Relaxed structures: P42/mcm AgTaF6(001) on F-43m BN(100)

2 cells of AgTaF6(001) on 8 of BN(100), with [100] along [01-1]; the film is strained by +3.1% and +3.1% in the plane and −3.5% along its normal. The learned potential PET-MAD placed the film on the substrate, for up to three pairs of terminations. DFT then relaxed up to 6 Å on each side of the interface, with the rest of the substrate held and the rest of the film rigid, and the same atoms of each slab alone.

The interface (8 Ag, 64 B, 48 F, 64 N and 8 Ta atoms), relaxed in r2SCAN+rVV10:
192
Lattice="0 5.1061 0 -10.2122 0 0 0 0 44.8" pbc="T T F"
B -5.109 0.002 6.614
B -0.003 0.002 6.614
B -7.662 2.555 6.614
B -2.556 2.555 6.614
N -7.66 1.286 6.995
N -5.107 1.27 6.998
N -2.554 1.286 6.995
N -0.001 1.27 6.998
N -7.661 3.823 6.998
N -5.107 3.839 6.995
N -2.554 3.823 6.998
N -0.001 3.839 6.995
B -8.936 1.277 7.902
B -6.382 1.277 7.902
B -3.83 1.277 7.902
B -1.276 1.277 7.902
B -8.935 3.831 7.902
B -6.383 3.83 7.902
B -3.829 3.831 7.902
B -1.277 3.83 7.902
N -8.923 0 8.809
N -6.395 0 8.809
N -3.817 0 8.809
N -1.289 0 8.809
N -8.948 2.553 8.809
N -6.37 2.553 8.809
N -3.842 2.553 8.809
N -1.264 2.553 8.809
B -7.658 0.001 9.716
B -5.106 0 9.716
B -2.552 0.001 9.716
B 0 0 9.716
B -7.659 2.553 9.716
B -5.105 2.554 9.716
B -2.553 2.553 9.716
B 0.001 2.554 9.716
N -7.659 1.276 10.606
N -5.106 1.276 10.606
N -2.553 1.276 10.606
N 0 1.276 10.606
N -7.659 3.83 10.606
N -5.106 3.83 10.606
N -2.553 3.83 10.606
N 0 3.83 10.606
B -8.936 1.276 11.508
B -6.383 1.276 11.508
B -3.83 1.276 11.508
B -1.276 1.276 11.508
B -8.936 3.83 11.508
B -6.383 3.83 11.508
B -3.83 3.83 11.508
B -1.276 3.83 11.508
N -8.936 0 12.411
N -6.383 0 12.411
N -3.83 0 12.411
N -1.276 0 12.411
N -8.936 2.553 12.411
N -6.383 2.553 12.411
N -3.83 2.553 12.411
N -1.276 2.553 12.411
B -7.659 0 13.314
B -5.106 0 13.314
B -2.553 0 13.314
B 0 0 13.314
B -7.659 2.553 13.314
B -5.106 2.553 13.314
B -2.553 2.553 13.314
B 0 2.553 13.314
N -7.659 1.276 14.216
N -5.106 1.276 14.216
N -2.553 1.276 14.216
N 0 1.276 14.216
N -7.659 3.83 14.216
N -5.106 3.83 14.216
N -2.553 3.83 14.216
N 0 3.83 14.216
B -8.936 1.276 15.119
B -6.383 1.276 15.119
B -3.83 1.276 15.119
B -1.276 1.276 15.119
B -8.936 3.83 15.119
B -6.383 3.83 15.119
B -3.83 3.83 15.119
B -1.276 3.83 15.119
N -8.936 0 16.022
N -6.383 0 16.022
N -3.83 0 16.022
N -1.276 0 16.022
N -8.936 2.553 16.022
N -6.383 2.553 16.022
N -3.83 2.553 16.022
N -1.276 2.553 16.022
B -5.11 0.001 16.925
B -2.55 0.002 16.92
B 0.001 0 16.921
B -10.209 2.554 16.923
B -7.658 2.553 16.926
B -5.111 2.555 16.931
B -2.552 2.554 16.918
B -7.658 5.104 16.927
N -7.654 1.285 17.829
N -5.111 1.256 17.842
N -2.555 1.29 17.825
N 0.001 1.267 17.816
N -7.654 3.817 17.827
N -2.554 3.819 17.818
N 0 3.842 17.813
N -5.107 3.85 17.837
B -8.94 1.263 18.74
B -3.824 1.287 18.731
B -1.264 1.284 18.73
B -3.816 3.825 18.725
B -1.266 3.826 18.728
B -8.929 3.852 18.74
B -6.398 1.264 18.753
B -6.41 3.84 18.753
N -8.938 2.558 19.641
N -3.839 2.556 19.636
N -1.252 2.557 19.638
N -8.927 5.1 19.615
N -1.274 5.102 19.616
N -6.368 2.546 19.653
N -6.462 5.089 19.68
N -3.782 5.102 19.654
B -10.199 2.555 20.046
B -2.505 0.024 20.073
B -5.103 2.57 20.053
B -7.734 0.104 20.26
Ag -5.112 4.778 21.494
F -7.737 0.599 21.7
F -2.495 1.078 22.031
F -9.95 2.043 22.369
F -4.536 2.661 22.657
F -7.391 2.983 22.919
Ta -8.472 1.526 23.393
Ta -3.128 1.818 23.646
F -2.009 3.328 23.619
F -4.28 0.245 23.791
F -9.379 4.998 23.782
F -6.965 0.72 24.259
F -1.803 0.86 24.615
F -9.134 2.388 24.913
F -4.033 2.529 25.182
Ag -0.451 4.249 25.739
Ag -5.571 4.339 25.706
F -8.686 0.422 26.643
F -6.827 2.391 26.611
F -3.582 0.413 26.656
F -1.683 2.429 26.671
F -6.432 0.097 27.973
F -1.326 0.097 27.973
Ta -7.78 1.449 27.974
Ta -2.674 1.449 27.974
F -9.128 2.801 27.975
F -4.022 2.801 27.975
F -8.765 0.468 29.287
F -3.659 0.468 29.287
F -6.798 2.433 29.286
F -1.692 2.433 29.286
Ag -5.228 4.003 30.214
Ag -0.122 4.003 30.214
F -6.812 0.482 31.124
F -1.706 0.482 31.124
F -8.748 2.42 31.129
F -3.642 2.42 31.129
F -9.137 0.089 32.452
F -4.031 0.089 32.452
Ta -7.779 1.449 32.451
Ta -2.673 1.449 32.451
F -6.42 2.81 32.45
F -1.314 2.81 32.45
F -6.81 0.482 33.775
F -1.704 0.482 33.775
F -8.741 2.411 33.785
F -3.635 2.411 33.785
Ag -0.135 3.984 34.601
Ag -5.243 3.985 34.692
F -8.707 0.23 35.743
F -3.776 0.581 35.666
F -6.678 2.275 35.678
F -1.751 2.63 35.758
F -1.428 0.283 36.806
F -9.035 2.577 36.803
F -4.128 2.966 36.851
F -6.338 4.996 36.852
Ta -7.623 1.26 36.972
Ta -2.847 1.593 36.973
Ag -0.132 3.976 38.137
F -8.655 0.363 38.356
F -3.656 0.644 38.358
F -6.825 2.2 38.369
F -1.825 2.487 38.368

The strained slab of P42/mcm AgTaF6(001) alone (8 Ag, 48 F and 8 Ta atoms), relaxed in r2SCAN+rVV10:
64
Lattice="0 5.1061 0 -10.2122 0 0 0 0 30.24" pbc="T T F"
F -6.959 0.623 6.994
F -1.9 0.79 6.998
F -8.572 2.637 6.989
F -3.48 2.826 6.974
Ag -5.217 4.277 7.187
Ta -7.911 1.591 8.381
Ta -2.55 1.86 8.377
F -1.119 3.082 8.448
F -9.332 0.358 8.455
F -4.091 0.707 8.599
F -6.387 2.77 8.596
F -6.947 0.439 9.596
F -3.511 3.036 9.573
F -1.687 0.792 9.687
F -8.785 2.659 9.683
Ag -0.127 4.279 10.62
Ag -5.232 4.277 10.709
F -3.666 0.816 11.532
F -6.813 2.651 11.533
F -8.777 0.755 11.579
F -1.702 2.71 11.578
F -6.443 0.379 12.883
F -1.337 0.379 12.883
Ta -7.791 1.731 12.885
Ta -2.685 1.731 12.885
F -9.139 3.083 12.886
F -4.033 3.083 12.886
F -8.775 0.75 14.198
F -3.669 0.75 14.198
F -6.809 2.716 14.197
F -1.703 2.716 14.197
Ag -5.239 4.285 15.125
Ag -0.132 4.285 15.125
F -6.823 0.765 16.035
F -1.717 0.765 16.035
F -8.759 2.702 16.04
F -3.653 2.702 16.04
F -9.148 0.371 17.363
F -4.042 0.371 17.363
Ta -7.789 1.732 17.362
Ta -2.683 1.732 17.362
F -6.431 3.093 17.361
F -1.325 3.093 17.361
F -6.821 0.764 18.686
F -1.715 0.764 18.686
F -8.752 2.694 18.696
F -3.646 2.694 18.696
Ag -0.146 4.266 19.512
Ag -5.254 4.268 19.603
F -3.787 0.863 20.577
F -6.689 2.558 20.589
F -8.718 0.513 20.654
F -1.761 2.912 20.669
F -1.439 0.566 21.717
F -9.045 2.859 21.714
F -6.349 0.172 21.763
F -4.139 3.248 21.761
Ta -7.634 1.543 21.883
Ta -2.857 1.875 21.884
Ag -0.143 4.258 23.048
F -8.665 0.645 23.267
F -3.666 0.926 23.268
F -6.836 2.482 23.28
F -1.836 2.769 23.279
